Relaxed structures: R-3m Ba3P2O8(0001) on R-3m Sr3P2O8(0001)

1 cell of Ba3P2O8(0001) on 1 of Sr3P2O8(0001), with [2-1-10] along [1-210]; the film is strained by −3.8% and −3.8% in the plane and +3.3% along its normal. The learned potential PET-MAD placed the film on the substrate, for up to three pairs of terminations. DFT then relaxed up to 6 Å on each side of the interface, with the rest of the substrate held and the rest of the film rigid, and the same atoms of each slab alone.

The interface (9 Ba, 48 O, 12 P and 9 Sr atoms), relaxed in r2SCAN+rVV10:
78
Lattice="5.3633 0 0 -2.6816 4.6447 0 0 0 53.76" pbc="T T F"
Sr -2.68 4.644 7.178
O 2.671 0.104 7.54
O 1.434 2.281 7.549
O 3.938 2.265 7.552
P 2.681 1.547 8.084
Sr 0.002 3.102 9.49
O 2.68 4.639 9.485
O 2.679 1.536 9.625
P 2.681 4.644 11.018
O 0.002 1.458 11.525
O -1.422 3.913 11.529
O 1.417 3.918 11.529
Sr 2.682 1.548 12.052
Sr 0 3.096 13.604
O 1.258 0.726 14.144
O 4.105 0.726 14.144
O 2.682 3.192 14.144
P 0 0 14.67
O 0 3.096 16.038
Sr 2.682 1.548 16.118
O 0 0 16.199
P 0 3.096 17.567
O -1.258 2.37 18.093
O 1.258 2.37 18.093
O 0 4.549 18.093
Sr 0 0 18.632
Sr 2.682 1.548 20.185
O -0.001 1.643 20.728
O -1.26 3.825 20.726
O 1.259 3.824 20.728
P -0.001 3.098 21.255
O 2.678 1.552 22.6
Sr 0.002 0 22.698
O -0.003 3.099 22.788
P 2.681 1.55 24.13
O 1.426 0.824 24.663
O 3.937 0.825 24.661
O 2.68 3 24.664
Sr 0 3.099 25.219
Ba 0 0.003 26.901
O 2.682 0.104 27.423
O 1.428 2.275 27.427
O 3.935 2.275 27.424
P 2.682 1.551 27.968
O 2.685 1.549 29.503
O 0.003 0.001 29.647
Ba -0.001 3.102 29.576
P 0.001 0.003 31.178
O 0.001 1.448 31.725
O -1.431 3.926 31.728
O 1.432 3.927 31.726
Ba 2.682 1.552 32.292
Ba 0.001 3.1 34.062
O 1.26 0.706 34.635
O 4.125 0.743 34.637
O 2.661 3.206 34.639
P 0.001 0.004 35.187
O 0.002 0.005 36.718
Ba 2.681 1.551 36.777
O 0.002 3.101 36.835
P 0.001 3.1 38.367
O -1.259 2.398 38.914
O 1.239 2.36 38.917
O 0.021 4.542 38.918
Ba 0.001 0.004 39.491
Ba 2.683 1.552 41.261
O -0.021 1.657 41.838
O -1.238 3.839 41.836
O 1.26 3.803 41.834
P 0.001 3.1 42.382
O 0.004 3.102 43.919
Ba -0.002 0.003 43.983
O 2.688 1.549 43.988
P 2.683 1.55 45.528
O 1.435 0.837 46.082
O 3.923 0.829 46.089
O 2.684 2.987 46.084
Ba 0.001 3.1 46.584

The strained slab of R-3m Ba3P2O8(0001) alone (9 Ba, 24 O and 6 P atoms), relaxed in r2SCAN+rVV10:
39
Lattice="5.3633 0 0 -2.6816 4.6447 0 0 0 33.6" pbc="T T F"
Ba 0.001 0.005 7.013
O 2.682 0.117 7.479
O 1.437 2.273 7.481
O 3.927 2.272 7.48
P 2.682 1.553 8.037
O 2.683 1.551 9.576
Ba 0 3.103 9.592
O 0.002 0.004 9.656
P 0.001 0.005 11.195
O 0.001 1.448 11.737
O -1.432 3.929 11.74
O 1.433 3.93 11.739
Ba 2.683 1.554 12.313
Ba 0.002 3.102 14.082
O 1.261 0.709 14.656
O 4.126 0.745 14.658
O 2.661 3.208 14.66
P 0.002 0.006 15.207
O 0.002 0.007 16.739
Ba 2.682 1.553 16.798
O 0.003 3.103 16.856
P 0.002 3.102 18.387
O -1.259 2.4 18.935
O 1.24 2.362 18.938
O 0.021 4.544 18.938
Ba 0.001 0.006 19.512
Ba 2.683 1.554 21.282
O -0.02 1.66 21.859
O -1.237 3.841 21.857
O 1.261 3.805 21.855
P 0.002 3.103 22.403
O 0.004 3.104 23.939
Ba -0.002 0.005 24.003
O 2.688 1.552 24.009
P 2.683 1.553 25.548
O 1.436 0.839 26.102
O 3.924 0.831 26.109
O 2.685 2.989 26.105
Ba 0.002 3.102 26.604
